Relaxed crystal structures

Ba2CdAs2 (Pmmn), relaxed in r2SCAN:
{"group": "Pmmn", "origin": 2, "cell": {"a": 4.62, "b": 8.478, "c": 8.396}, "sites": [["Ba", "4e", 0.25, 0.0101, 0.7186], ["Cd", "2a", 0.25, 0.25, 0.084], ["As", "2a", 0.25, 0.25, 0.3981], ["As", "2b", 0.25, 0.75, 0.0801]]}

Cd2As2Te (P2221), relaxed in r2SCAN:
{"group": "P222_1", "cell": {"a": 8.289, "b": 6.419, "c": 5.761}, "sites": [["Cd", "2a", 0.3275, 0, 0], ["Cd", "2b", 0.7599, 0.5, 0], ["As", "4e", 0.8691, 0.1337, 0.1592], ["Te", "2d", 0.5, 0.7021, 0.25]]}

RbCdAs (P213), relaxed in r2SCAN:
{"group": "P2_13", "cell": {"a": 7.284}, "sites": [["Rb", "4a", 0.1005, 0.1005, 0.1005], ["Cd", "4a", 0.3919, 0.3919, 0.3919], ["As", "4a", 0.8141, 0.8141, 0.8141]]}

Ba2CdAs2 (Pnma), relaxed in r2SCAN:
{"group": "Pnma", "cell": {"a": 8.111, "b": 4.639, "c": 17.728}, "sites": [["Ba", "4c", 0.7828, 0.25, 0.0483], ["Ba", "4c", 0.4456, 0.25, 0.2129], ["Cd", "4c", 0.0963, 0.75, 0.1577], ["As", "4c", 0.7453, 0.75, 0.1902], ["As", "4c", 0.1752, 0.25, 0.0821]]}
